Relaxed surfaces of V5S8 (C2/m)

Miller indices refer to the conventional cell with roughly a = 11.4 Å, b = 6.7 Å, c = 8.0 Å, beta = 135.2°. A slab's termination, or an adsorbate's site, needn't be the most stable one. Unless it was free, the lattice is the bulk crystal's, which may come from another functional.

A (110) slab (32 S and 20 V atoms), relaxed in r2SCAN:
52
Lattice="6.5973 0 0 -1.6729 6.5461 0 0 0 33.4656" pbc="T T F"
S -0.041 0.246 7.207
S -0.831 3.723 7.257
S 2.738 2.8 7.706
S 1.875 6.172 7.78
V 4.81 1.681 7.949
V 3.823 4.832 7.9
V -0.228 5.567 8.787
S 5.133 1.806 10.127
V 2.992 2.808 10.081
S 4.227 4.98 10.069
V 2.2 6.365 10.212
S 1.708 0.848 10.346
S 1.041 4.249 10.442
S 3.105 2.957 12.539
S 2.477 6.363 12.627
V 1.996 0.795 12.779
V 1.133 4.397 12.953
S -0.943 5.43 12.993
S 0.023 2.256 13.095
V 4.493 1.71 14.123
S 2.367 1.16 15.139
S 1.66 4.544 15.236
V -0.41 5.573 15.259
V 0.398 2.633 15.438
S 4.836 3.601 15.61
S 5.885 0.467 15.724
S -0.346 5.698 17.742
S 0.703 2.564 17.856
V 5.141 3.531 18.028
V 5.949 0.592 18.207
S 3.878 1.621 18.23
S 3.172 5.005 18.327
V 1.046 4.455 19.343
S 5.516 3.909 20.371
S -0.116 0.734 20.473
V 4.406 1.768 20.514
V 3.543 5.37 20.687
S 1.389 6.347 20.84
S 2.434 3.207 20.927
S 4.498 1.916 23.024
S 3.831 5.317 23.121
S 0.406 4.358 23.339
V 1.666 6.346 23.255
S 1.311 1.185 23.397
V 2.547 3.356 23.385
V 5.767 0.598 24.679
V 0.729 4.484 25.518
V 1.716 1.332 25.566
S 1.991 6.539 25.687
S 2.801 3.364 25.76
S -0.227 2.442 26.209
S -1.018 5.919 26.26
